Relaxed surfaces of Zn12CdMg11O24 (Pm)

Miller indices refer to the conventional cell with roughly a = 7.6 Å, b = 9.8 Å, c = 7.6 Å, beta = 94.9°. A slab's termination, or an adsorbate's site, needn't be the most stable one. Unless it was free, the lattice is the bulk crystal's, which may come from another functional.

A (010) slab (2 Cd, 22 Mg, 48 O and 24 Zn atoms), relaxed in r2SCAN+rVV10 with the first 48 atoms held:
96
Lattice="7.6403 0 0 -0.6478 7.6128 0 0 0 32.3918" pbc="T T F"
O 3.399 0.945 12.09
O 6.84 1.634 12.09
Cd 4.887 2.547 12.09
Zn 0.429 3.181 12.09
O 7.005 4.855 12.09
O 2.506 5.449 12.09
Zn 0.737 6.333 12.09
Zn 3.846 6.923 12.09
Mg 6.955 0.627 13.74
Mg 2.409 1.211 13.745
O 1.497 2.961 13.747
Mg 5.972 5.107 13.748
O 4.966 6.8 13.721
O 0.424 7.377 13.747
Mg 2.772 4.464 13.768
O 4.575 3.741 13.863
O 3.522 1.075 15.353
O 6.661 1.702 15.351
Zn 4.871 2.534 15.373
Zn 0.358 3.178 15.357
O 7.027 4.886 15.379
O 2.513 5.538 15.376
Zn 0.727 6.341 15.403
Zn 3.872 6.985 15.368
Mg 6.937 0.667 16.989
Mg 2.466 1.27 16.989
O 1.46 2.959 16.989
O 4.585 3.623 16.989
Zn 2.787 4.443 16.989
Mg 5.926 5.063 16.989
O 4.993 6.796 16.989
O 0.439 7.474 16.989
O 3.522 1.075 18.626
O 6.661 1.702 18.628
Zn 4.871 2.534 18.605
Zn 0.358 3.178 18.622
O 7.027 4.886 18.599
O 2.513 5.538 18.602
Zn 0.727 6.341 18.576
Zn 3.872 6.985 18.611
O 4.575 3.741 20.116
Mg 6.955 0.627 20.239
Mg 2.409 1.211 20.233
O 1.497 2.961 20.231
Mg 2.772 4.464 20.211
Mg 5.972 5.107 20.231
O 0.424 7.377 20.232
O 4.966 6.8 20.258
O 4.607 3.576 7.125
O 1.462 2.953 7.203
O 5.004 6.807 7.219
O 0.453 7.471 7.173
Mg 6.979 0.529 7.321
Mg 2.348 1.266 7.296
Mg 5.764 5.077 7.306
Zn 2.854 4.191 7.441
Zn 0.73 6.33 8.701
O 3.528 1.074 8.815
O 6.667 1.701 8.827
Zn 4.887 2.526 8.757
Zn 0.361 3.176 8.795
O 7.019 4.875 8.769
O 2.519 5.524 8.79
Zn 3.877 6.984 8.775
O 4.579 3.728 10.293
Mg 6.957 0.616 10.447
Mg 2.407 1.199 10.434
O 1.492 2.957 10.434
Mg 2.774 4.462 10.429
Mg 5.979 5.106 10.429
O 0.427 7.348 10.415
O 4.955 6.794 10.461
O 3.391 0.958 21.897
O 6.854 1.63 21.896
Cd 4.899 2.542 21.885
Zn 0.419 3.194 21.868
O 6.995 4.864 21.9
O 2.515 5.442 21.899
Zn 0.744 6.323 21.877
Zn 3.828 6.933 21.862
O 1.493 2.993 23.53
O 4.968 6.821 23.488
O 0.449 7.384 23.534
Mg 6.983 0.609 23.566
Mg 2.385 1.253 23.572
Mg 2.808 4.446 23.606
Mg 5.946 5.133 23.587
O 4.602 3.728 23.686
Zn 0.142 3.224 24.912
Zn 3.658 7.048 24.906
Zn 4.941 2.347 24.989
Zn 0.815 6.133 24.976
O 3.542 1.126 25.112
O 6.701 1.723 25.115
O 7.057 4.926 25.15
O 2.572 5.562 25.16

A (10-1) slab (3 Cd, 33 Mg, 72 O and 36 Zn atoms), relaxed in r2SCAN+rVV10 with the first 71 atoms held:
144
Lattice="9.7993 0 0 0 10.3368 0 0 0 29.4144" pbc="T T F"
O 0 7.341 10.949
Zn 0 0.006 10.971
Zn 3.313 0.007 10.958
Zn 6.486 0.007 10.958
O 0 2.022 10.96
O 3.29 1.985 10.955
O 6.51 1.985 10.955
Cd 0 5.155 10.961
Zn 3.284 5.176 10.958
Zn 6.516 5.176 10.958
O 3.263 7.163 10.952
O 6.536 7.163 10.952
Zn 3.267 2.586 12.826
Zn 6.532 2.586 12.826
O 3.261 4.577 12.839
O 6.538 4.577 12.839
Zn 3.278 7.742 12.838
Zn 6.521 7.742 12.838
O 3.287 9.727 12.817
O 6.513 9.727 12.817
Zn 0 2.535 12.876
Zn 0 7.805 12.861
O 0 9.797 12.872
O 0 4.507 13.017
Mg 1.678 0.006 13.734
Mg 8.121 0.006 13.734
Mg 4.9 5.153 13.743
Zn 4.9 0.01 13.759
O 1.658 1.975 13.811
O 4.9 2.001 13.786
O 8.142 1.975 13.811
Mg 1.65 5.17 13.783
Mg 8.149 5.17 13.783
O 1.631 7.138 13.769
O 4.9 7.123 13.792
O 8.168 7.138 13.769
O 4.9 4.535 15.606
O 1.773 9.655 15.55
O 4.9 9.735 15.638
O 8.026 9.655 15.55
Mg 1.656 2.647 15.667
Mg 4.9 2.565 15.668
Mg 8.144 2.647 15.667
O 1.657 4.617 15.66
O 8.142 4.617 15.66
Mg 1.658 7.704 15.656
Mg 8.141 7.704 15.656
Mg 4.9 7.768 15.651
Zn 3.284 0.008 16.585
Zn 6.516 0.008 16.585
O 3.263 1.994 16.579
O 6.536 1.994 16.579
O 0 2.173 16.576
Zn 0 5.174 16.598
Zn 3.313 5.175 16.585
Zn 6.486 5.175 16.585
O 0 7.191 16.587
O 3.29 7.153 16.582
O 6.51 7.153 16.582
Cd 0 10.324 16.588
O 3.287 4.558 18.444
O 6.513 4.558 18.444
Zn 0 2.636 18.488
Zn 3.278 2.574 18.465
Zn 6.521 2.574 18.465
O 0 4.629 18.499
Zn 0 7.703 18.503
Zn 3.267 7.754 18.453
Zn 6.532 7.754 18.453
O 3.261 9.745 18.466
O 6.538 9.745 18.466
O 3.279 4.583 7.198
O 6.52 4.583 7.198
O 0 4.625 7.34
O 0 9.714 7.315
O 3.266 9.75 7.289
O 6.533 9.75 7.289
Zn 0 2.803 7.542
Zn 3.276 2.771 7.516
Zn 6.523 2.771 7.516
Zn 3.272 7.933 7.519
Zn 6.527 7.933 7.519
Zn 0 7.897 7.56
Zn 4.9 5.163 8.025
Mg 1.631 0.022 8.057
Mg 4.9 0.017 8.068
Mg 8.168 0.022 8.057
O 1.634 1.982 8.148
O 8.165 1.982 8.148
Mg 1.68 5.194 8.054
Mg 8.119 5.194 8.054
O 4.9 1.982 8.188
O 4.9 7.147 8.17
O 1.651 7.153 8.212
O 8.148 7.153 8.212
O 1.778 4.493 9.924
O 8.021 4.493 9.924
O 4.9 4.589 10.012
O 4.9 9.713 9.989
O 1.649 9.815 10.018
O 8.151 9.815 10.018
Mg 1.658 2.543 10.069
Mg 8.141 2.543 10.069
Mg 4.9 2.63 10.08
Mg 4.9 7.742 10.078
Mg 1.659 7.849 10.09
Mg 8.14 7.849 10.09
O 0 9.679 18.641
Mg 4.9 0.006 19.328
Mg 1.662 5.192 19.34
Zn 4.9 5.21 19.321
Mg 8.137 5.192 19.34
Mg 1.651 0.013 19.374
Mg 8.149 0.013 19.374
O 1.634 1.981 19.385
O 4.9 1.968 19.405
O 8.166 1.981 19.385
O 1.656 7.158 19.429
O 4.9 7.184 19.41
O 8.143 7.158 19.429
O 1.749 4.518 21.194
O 4.9 4.549 21.229
O 8.05 4.518 21.194
O 4.9 9.724 21.228
Mg 1.672 2.578 21.313
Mg 4.9 2.594 21.333
Mg 8.127 2.578 21.313
Mg 4.9 7.775 21.347
O 1.639 9.763 21.279
O 8.16 9.763 21.279
Mg 1.631 7.794 21.358
Mg 8.168 7.794 21.358
Zn 0 0.215 21.908
Zn 3.289 0.164 21.925
Zn 6.511 0.164 21.925
Zn 3.302 5.38 21.864
Zn 6.497 5.38 21.864
O 3.282 1.98 22.139
O 6.518 1.98 22.139
O 0 2.06 22.1
O 3.268 7.189 22.142
O 6.531 7.189 22.142
Cd 0 5.22 22.234
O 0 7.282 22.197
